Relaxed crystal structures

MgCN3H3 (P63/m), relaxed in HSE06:
{"group": "P6_3/m", "cell": {"a": 5.069, "c": 5.693}, "sites": [["Mg", "2b", 0, 0, 0], ["C", "2c", "1/3", "2/3", 0.25], ["N", "6h", 0.1006, 0.3761, 0.25], ["H", "6h", 0.4808, 0.0926, 0.25]]}
